Relaxed crystal structures

Lu2Ti6O15 (Cmmm), relaxed in HSE06:
{"group": "Cmmm", "cell": {"a": 12.288, "b": 3.717, "c": 11.581}, "sites": [["Lu", "4l", 0, 0.5, 0.1897], ["Ti", "4g", 0.1512, 0, 0], ["Ti", "8o", 0.1529, 0, 0.3449], ["O", "2a", 0, 0, 0], ["O", "4k", 0, 0, 0.3379], ["O", "4g", 0.3202, 0, 0], ["O", "8o", 0.3244, 0, 0.3206], ["O", "8o", 0.1205, 0, 0.1653], ["O", "4h", 0.1597, 0, 0.5]]}
